Relaxed structures from a DFT study of atomic Cl adsorbed on amorphous SiO2 with 2.1 OSiMe3 and 2.1 OH per nm²

They can include metastable forms and reference structures, such as a clean host or a free molecule. Learned potentials proposed many of the starting structures, and made any amorphous part.

A slab (C9H36O60Si32), relaxed in r2SCAN+rVV10 with the first 34 atoms held:
137
Lattice="12.0481 0 0 -0.1842 12.0409 0 0 0 31" pbc="T T F"
H 6.495 8.504 5
H 1.397 2.37 5.221
H 5.891 4.253 5.189
H 11.44 11.547 5.236
O 0.269 11.591 5.618
O 0.771 2.226 5.933
O 8.161 3.645 6.092
H 10.633 4.226 6.212
Si 6.606 3.958 6.436
Si 6.571 8.685 6.449
Si 0.771 0.764 6.654
O 7.192 10.182 6.744
H 2.94 4.14 6.884
Si 9.444 3.98 7.027
O 5.941 2.668 7.147
O 7.549 7.546 7.092
O 5.076 8.57 7.086
O 2.237 0.405 7.21
O 6.488 5.182 7.481
O 9.145 0.083 7.704
O 11.695 0.874 7.784
O 9.067 5.368 7.81
O 3.884 10.753 7.875
O 9.703 2.679 7.951
Si 7.654 6.183 7.968
Si 7.948 10.878 8
Si 3.326 0.06 8.346
Si 10.2 1.178 8.301
Si 4.285 9.267 8.312
O 8.806 9.659 8.647
O 2.967 8.441 8.835
O 6.863 11.426 9.101
O 5.329 9.28 9.562
O 2.308 11.819 9.685
Si 3.011 4.296 8.33
O 3.014 5.893 8.45
O 4.471 1.164 8.66
Si 5.363 2.515 8.665
O 4.381 3.745 8.989
O 1.801 3.606 9.161
O 7.317 6.426 9.535
Si 2.844 7.017 9.565
O 6.535 2.626 9.795
O 10.33 1.085 9.907
Si 9.209 9.472 10.209
O 1.4 6.784 10.266
O 10.698 9.996 10.47
O 11.732 3.251 10.558
O 4.129 7.021 10.571
Si 1.297 3.316 10.677
O 9.003 7.958 10.716
Si 7.106 11.464 10.712
O 9.045 3.16 10.785
Si 10.455 2.341 10.937
Si 4.951 8.398 10.9
Si 7.602 2.438 11.003
Si 7.66 7.084 10.964
Si 2.008 0.295 11.136
O 7.905 0.856 11.093
O 8.194 10.356 11.087
O 1.975 1.929 11.219
O 0.323 11.824 11.352
O 6.387 7.971 11.504
O 1.678 4.584 11.651
Si 1.156 6.133 11.738
O 5.866 11.217 11.723
O 3.951 9.24 11.845
Si 11.408 10.614 11.785
O 7.947 6.031 12.155
O 11.69 6.183 12.323
O 0.245 9.376 12.339
O 2.76 11.628 12.264
O 10.725 1.823 12.434
O 7.106 2.822 12.503
O 1.946 7.191 12.705
O 10.323 11.254 12.818
Si 3.366 10.28 12.943
Si 1.156 8.486 13.341
Si 5.972 11.239 13.375
Si 10.271 0.691 13.498
Si 8.286 6.406 13.714
O 6.196 0.734 13.839
Si 7.329 1.872 13.824
O 9.736 7.105 13.826
O 8.747 1.102 13.885
Si 11.254 6.575 13.866
O 2.286 9.503 13.877
O 4.572 10.659 13.93
H 6.332 7.453 13.951
H 7.317 9.487 13.96
O 7.236 10.455 13.97
O 7.246 7.577 14.222
O 0.129 7.828 14.401
H 4.682 4.631 14.643
H 7.776 4.343 14.682
O 8.343 5.13 14.668
O 11.167 0.751 14.826
O 11.495 5.314 14.808
O 7.088 2.817 15.11
H 10.548 9.664 15.213
H 4.112 1.629 15.376
H 0.56 2.617 15.568
H 1.939 3.718 15.602
C 5.055 4.724 15.667
H 5.747 5.568 15.711
H 1.304 10.949 15.679
H 9.1 10.505 15.764
C 10.147 10.299 16.004
C 1.037 3.415 16.14
Si 5.88 3.151 16.232
Si 11.115 11.873 16.213
C 4.658 1.755 16.312
Si 11.938 4.863 16.34
H 4.202 4.962 16.309
H 1.625 0.438 16.546
H 5.137 0.802 16.545
C 0.876 11.546 16.487
H 1.671 6.568 16.623
H 9.819 3.662 16.732
H 10.168 9.721 16.933
H 3.928 1.964 17.1
H 1.346 3.008 17.106
C 0.772 6.278 17.174
H 0.136 7.163 17.249
C 10.374 4.445 17.252
H 9.729 5.327 17.294
H 9.556 1.118 17.404
H 1.034 10.998 17.419
C 10.587 0.824 17.618
H 11.161 1.733 17.802
H 7.481 4.197 17.788
C 6.741 3.398 17.857
H 7.258 2.49 18.176
H 1.075 5.995 18.185
H 10.563 4.112 18.275
H 10.582 0.237 18.54
H 6.025 3.666 18.638

A slab (C9H36O60Si32), relaxed in r2SCAN+rVV10 with the first 34 atoms held:
137
Lattice="12.0481 0 0 -0.1842 12.0409 0 0 0 31" pbc="T T F"
H 6.495 8.504 5
H 1.397 2.37 5.221
H 5.891 4.253 5.189
H 11.44 11.547 5.236
O 0.269 11.591 5.618
O 0.771 2.226 5.933
O 8.161 3.645 6.092
H 10.633 4.226 6.212
Si 6.606 3.958 6.436
Si 6.571 8.685 6.449
Si 0.771 0.764 6.654
O 7.192 10.182 6.744
H 2.94 4.14 6.884
Si 9.444 3.98 7.027
O 5.941 2.668 7.147
O 7.549 7.546 7.092
O 5.076 8.57 7.086
O 2.237 0.405 7.21
O 6.488 5.182 7.481
O 9.145 0.083 7.704
O 11.695 0.874 7.784
O 9.067 5.368 7.81
O 3.884 10.753 7.875
O 9.703 2.679 7.951
Si 7.654 6.183 7.968
Si 7.948 10.878 8
Si 3.326 0.06 8.346
Si 10.2 1.178 8.301
Si 4.285 9.267 8.312
O 8.806 9.659 8.647
O 2.967 8.441 8.835
O 6.863 11.426 9.101
O 5.329 9.28 9.562
O 2.308 11.819 9.685
Si 3.015 4.296 8.33
O 3.034 5.893 8.443
O 4.475 1.16 8.661
Si 5.365 2.514 8.666
O 4.381 3.74 8.992
O 1.803 3.609 9.164
O 7.321 6.433 9.532
Si 2.862 7.014 9.561
O 6.538 2.625 9.798
O 10.333 1.088 9.907
Si 9.202 9.47 10.211
O 1.417 6.775 10.252
O 10.686 10.011 10.465
O 11.736 3.243 10.569
O 4.146 7.019 10.566
Si 1.303 3.313 10.68
O 9.004 7.963 10.724
Si 7.1 11.477 10.7
O 9.047 3.159 10.809
Si 10.458 2.337 10.944
Si 4.965 8.394 10.908
Si 7.602 2.434 11.008
Si 7.662 7.076 10.97
Si 2.013 0.291 11.139
O 7.927 0.854 11.068
O 8.184 10.36 11.104
O 1.982 1.926 11.221
O 0.32 11.831 11.357
O 6.411 7.993 11.5
O 1.679 4.579 11.654
Si 1.157 6.13 11.722
O 5.847 11.265 11.699
O 3.955 9.241 11.841
Si 11.425 10.6 11.774
O 7.947 6.014 12.14
O 11.681 6.2 12.268
O 0.273 9.362 12.292
O 2.756 11.615 12.267
O 10.732 1.802 12.44
O 7.088 2.772 12.512
O 1.948 7.176 12.7
O 10.336 11.216 12.832
Si 3.355 10.26 12.947
Si 1.153 8.471 13.325
H 7.96 10.282 13.314
Si 5.939 11.226 13.345
Si 10.273 0.667 13.491
Si 8.275 6.314 13.724
O 8.715 0.984 13.815
Si 7.329 1.823 13.827
Si 11.229 6.572 13.815
O 9.709 7.084 13.78
O 7.148 10.254 13.837
O 6.182 0.696 13.884
O 2.27 9.494 13.88
O 4.565 10.643 13.933
H 7.019 8.157 14.153
H 1.982 3.7 14.398
H 4.532 4.06 14.401
O 7.13 7.231 14.403
O 0.099 7.826 14.36
O 8.508 4.97 14.553
H 7.894 4.233 14.675
O 11.498 5.309 14.744
H 0.746 2.517 14.846
O 11.102 0.742 14.858
O 7.179 2.746 15.133
H 5.484 5.374 15.11
C 1.386 3.315 15.229
C 4.923 4.464 15.339
H 9.914 9.896 15.489
H 11.652 9.831 15.765
H 4.435 1.299 15.88
H 2.184 6.39 15.905
H 2.075 2.874 15.954
Si 0.374 4.689 15.968
H 4.067 4.751 15.954
Si 5.975 3.212 16.219
C 10.713 10.223 16.159
Si 10.945 0.027 16.36
H 8.495 0.142 16.611
C 4.998 1.712 16.718
C 1.479 6.024 16.656
H 1.305 0.214 16.83
H 10.536 3.372 16.829
H 0.899 6.878 17.011
C 9.344 0.598 17.128
H 5.648 0.924 17.106
H 9.218 1.681 17.082
H 10.54 9.743 17.127
C 0.392 0.528 17.343
C 11.209 4.117 17.256
H 7.542 4.763 17.306
H 0.443 1.606 17.491
H 4.288 1.974 17.507
H 2.061 5.641 17.5
H 10.596 4.962 17.581
C 6.886 3.961 17.651
H 11.686 3.689 18.14
H 9.293 0.297 18.177
H 7.498 3.219 18.169
H 0.381 0.051 18.326
H 6.188 4.386 18.377
